Relaxed crystal structures

LiTl2ScCl6 (R-3), relaxed in r2SCAN:
{"group": "R-3", "cell": {"a": 7.111, "c": 17.235}, "sites": [["Sc", "3a", 0, 0, 0], ["Li", "3b", 0, 0, 0.5], ["Tl", "6c", 0, 0, 0.2506], ["Cl", "18f", 0.2015, 0.3277, 0.0826]]}

LiGeCl3 (R3c), relaxed in r2SCAN:
{"group": "R3c", "cell": {"a": 6.482, "c": 18.796}, "sites": [["Ge", "6a", 0, 0, 0], ["Li", "6a", 0, 0, 0.3028], ["Cl", "18b", 0.0039, 0.3425, 0.0619]]}

LiGeCl3 (R-3), relaxed in r2SCAN:
{"group": "R-3", "cell": {"a": 6.401, "c": 21.968}, "sites": [["Ge", "6c", 0, 0, 0.2944], ["Li", "6c", 0, 0, 0.1481], ["Cl", "18f", 0.3032, -0.0038, 0.235]]}

LiBiOF2 (P4/nmm), relaxed in r2SCAN:
{"group": "P4/nmm", "origin": 2, "cell": {"a": 3.735, "c": 8.684}, "sites": [["O", "2a", 0.75, 0.25, 0], ["Bi", "2c", 0.25, 0.25, 0.1487], ["F", "2c", 0.75, 0.75, 0.2333], ["Li", "2c", 0.75, 0.75, 0.4515], ["F", "2b", 0.75, 0.25, 0.5]]}

LiHg2SbF6 (P1), relaxed in r2SCAN:
{"group": "P1", "cell": {"a": 5.927, "b": 6.1, "c": 6.216, "alpha": 57.12, "beta": 71.34, "gamma": 78.34}, "sites": [["Sb", "1a", 0.02, 0.02, 0.02], ["Li", "1a", 0.3954, 0.8327, 0.5076], ["Hg", "1a", -0.3433, 0.314, 0.4718], ["Hg", "1a", 0.5105, 0.5226, 0.0574], ["F", "1a", 0.7201, -0.0915, 0.3283], ["F", "1a", 0.2162, 0.9145, 0.2809], ["F", "1a", 0.333, -0.0468, 0.751], ["F", "1a", 0.4355, 0.4854, 0.7574], ["F", "1a", 0.8074, 0.0058, 0.7981], ["F", "1a", 1.0409, 0.6432, 0.164]]}

LiAgGe2Cl6 (R3), relaxed in r2SCAN:
{"group": "R3", "cell": {"a": 6.957, "c": 19.505}, "sites": [["Ge", "3a", 0, 0, 0], ["Ge", "3a", 0, 0, 0.4979], ["Li", "3a", 0, 0, 0.3264], ["Ag", "3a", 0, 0, 0.8236], ["Cl", "9b", 0.0363, 0.4165, 0.0935], ["Cl", "9b", -0.4254, -0.0187, 0.5983]]}

Li2Ge2Br3Cl3 (R3), relaxed in r2SCAN:
{"group": "R3", "cell": {"a": 6.996, "c": 19.447}, "sites": [["Ge", "3a", 0, 0, 0], ["Ge", "3a", 0, 0, 0.5002], ["Li", "3a", 0, 0, 0.3186], ["Li", "3a", 0, 0, 0.8366], ["Br", "9b", 0.0099, 0.4041, 0.0934], ["Cl", "9b", -0.4301, -0.0244, 0.5946]]}

LiPbCl3 (Cmcm), relaxed in PBEsol:
{"group": "Cmcm", "cell": {"a": 3.933, "b": 12.256, "c": 9.057}, "sites": [["Pb", "4c", 0, 0.2593, 0.25], ["Li", "4a", 0, 0, 0], ["Cl", "4c", 0, 0.929, 0.25], ["Cl", "8f", 0, 0.6384, 0.4441]]}

LiBrO3 (P63), relaxed in r2SCAN:
{"group": "P6_3", "cell": {"a": 5.263, "c": 5.357}, "sites": [["Li", "2a", 0, 0, 0], ["Br", "2b", "1/3", "2/3", 0.1115], ["O", "6c", 0.0958, 0.7504, 0.2373]]}
